Relaxed structures from a DFT study of CH3 adsorbed on Al-terminated RuAl(100)

They can include metastable forms and reference structures, such as a clean host or a free molecule. Learned potentials proposed many of the starting structures, and made any amorphous part.

A slab (Al48CH3Ru36), relaxed in rev-vdW-DF2 with the first 48 atoms held:
88
Lattice="10.7907 0 0 -4.1503 9.9606 0 0 0 25" pbc="T T F"
Al 0 0 6
Al 4.15 0.83 6
Al 8.3 1.66 6
Al 1.66 2.49 6
Al 5.81 3.32 6
Al -0.83 4.15 6
Al 3.32 4.98 6
Al 7.471 5.81 6
Al 0.83 6.64 6
Al 4.98 7.471 6
Al -1.66 8.3 6
Al 2.49 9.131 6
Ru 2.075 0.415 7.496
Ru 6.225 1.245 7.496
Ru -0.415 2.075 7.496
Ru 3.735 2.905 7.496
Ru 7.886 3.735 7.496
Ru 1.245 4.565 7.496
Ru 5.395 5.395 7.496
Ru -1.245 6.225 7.496
Ru 2.905 7.056 7.496
Ru 7.055 7.886 7.496
Ru 0.415 8.716 7.496
Ru 4.565 9.546 7.496
Al 0 0 8.993
Al 4.15 0.83 8.993
Al 8.3 1.66 8.993
Al 1.66 2.49 8.993
Al 5.81 3.32 8.993
Al -0.83 4.15 8.993
Al 3.32 4.98 8.993
Al 7.471 5.81 8.993
Al 0.83 6.64 8.993
Al 4.98 7.471 8.993
Al -1.66 8.3 8.993
Al 2.49 9.131 8.993
Ru 2.075 0.415 10.489
Ru 6.225 1.245 10.489
Ru -0.415 2.075 10.489
Ru 3.735 2.905 10.489
Ru 7.886 3.735 10.489
Ru 1.245 4.565 10.489
Ru 5.395 5.395 10.489
Ru -1.245 6.225 10.489
Ru 2.905 7.056 10.489
Ru 7.055 7.886 10.489
Ru 0.415 8.716 10.489
Ru 4.565 9.546 10.489
Al 0.011 0.004 11.973
Al 4.15 0.831 11.992
Al 8.29 1.656 11.973
Al 1.661 2.49 11.973
Al 5.807 3.314 11.972
Al -0.829 4.149 11.966
Al 3.321 4.969 11.973
Al 7.471 5.81 11.965
Al 0.83 6.652 11.973
Al 4.978 7.472 11.966
Al -1.656 8.306 11.972
Al 2.49 9.13 11.973
Ru 2.101 0.422 13.542
Ru 6.2 1.236 13.541
Ru -0.425 2.076 13.529
Ru 3.738 2.879 13.543
Ru 7.886 3.737 13.523
Ru 1.241 4.574 13.528
Ru 5.397 5.397 13.521
Ru -1.247 6.224 13.523
Ru 2.91 7.047 13.529
Ru 7.055 7.883 13.521
Ru 0.413 8.742 13.539
Ru 4.575 9.545 13.528
Al 0.027 0.005 14.787
Al 8.274 1.654 14.787
Al 1.657 2.492 14.785
Al 5.808 3.317 14.783
Al -0.831 4.151 14.795
Al 3.325 4.954 14.787
Al 7.47 5.81 14.793
Al 0.825 6.668 14.786
Al 4.982 7.47 14.795
Al -1.658 8.305 14.785
Al 2.492 9.129 14.788
Al 4.149 0.833 15.118
C 4.145 0.842 17.128
H 3.199 1.235 17.538
H 4.957 1.466 17.541
H 0.127 9.789 17.547

A slab (Al48CH3Ru36), relaxed in rev-vdW-DF2 with the first 48 atoms held:
88
Lattice="10.7907 0 0 -4.1503 9.9606 0 0 0 25" pbc="T T F"
Al 0 0 6
Al 4.15 0.83 6
Al 8.3 1.66 6
Al 1.66 2.49 6
Al 5.81 3.32 6
Al -0.83 4.15 6
Al 3.32 4.98 6
Al 7.471 5.81 6
Al 0.83 6.64 6
Al 4.98 7.471 6
Al -1.66 8.3 6
Al 2.49 9.131 6
Ru 2.075 0.415 7.496
Ru 6.225 1.245 7.496
Ru -0.415 2.075 7.496
Ru 3.735 2.905 7.496
Ru 7.886 3.735 7.496
Ru 1.245 4.565 7.496
Ru 5.395 5.395 7.496
Ru -1.245 6.225 7.496
Ru 2.905 7.056 7.496
Ru 7.055 7.886 7.496
Ru 0.415 8.716 7.496
Ru 4.565 9.546 7.496
Al 0 0 8.993
Al 4.15 0.83 8.993
Al 8.3 1.66 8.993
Al 1.66 2.49 8.993
Al 5.81 3.32 8.993
Al -0.83 4.15 8.993
Al 3.32 4.98 8.993
Al 7.471 5.81 8.993
Al 0.83 6.64 8.993
Al 4.98 7.471 8.993
Al -1.66 8.3 8.993
Al 2.49 9.131 8.993
Ru 2.075 0.415 10.489
Ru 6.225 1.245 10.489
Ru -0.415 2.075 10.489
Ru 3.735 2.905 10.489
Ru 7.886 3.735 10.489
Ru 1.245 4.565 10.489
Ru 5.395 5.395 10.489
Ru -1.245 6.225 10.489
Ru 2.905 7.056 10.489
Ru 7.055 7.886 10.489
Ru 0.415 8.716 10.489
Ru 4.565 9.546 10.489
Al 0 0 11.973
Al 4.146 0.824 11.972
Al 8.302 1.659 11.966
Al 1.661 2.479 11.973
Al 5.81 3.32 11.965
Al -0.83 4.162 11.973
Al 3.318 4.981 11.966
Al 7.474 5.816 11.971
Al 0.83 6.64 11.973
Al 4.991 7.475 11.973
Al -1.66 8.301 11.992
Al 2.479 9.127 11.973
Ru 2.077 0.389 13.542
Ru 6.226 1.247 13.522
Ru -0.42 2.084 13.527
Ru 3.737 2.907 13.522
Ru 7.884 3.734 13.522
Ru 1.249 4.557 13.529
Ru 5.395 5.393 13.522
Ru -1.248 6.252 13.54
Ru 2.915 7.055 13.527
Ru 7.081 7.893 13.54
Ru 0.39 8.707 13.543
Ru 4.556 9.546 13.53
Al 10.788 0.002 14.787
Al 4.148 0.827 14.783
Al 8.3 1.661 14.795
Al 1.665 2.463 14.787
Al 5.811 3.321 14.793
Al -0.836 4.177 14.786
Al 3.322 4.98 14.795
Al 7.473 5.815 14.786
Al 0.833 6.639 14.787
Al 5.007 7.476 14.787
Al 2.463 9.124 14.787
Al -1.659 8.303 15.118
C -1.657 8.313 17.128
H -1.242 7.379 17.545
H -2.676 8.421 17.54
H -1.056 9.143 17.539
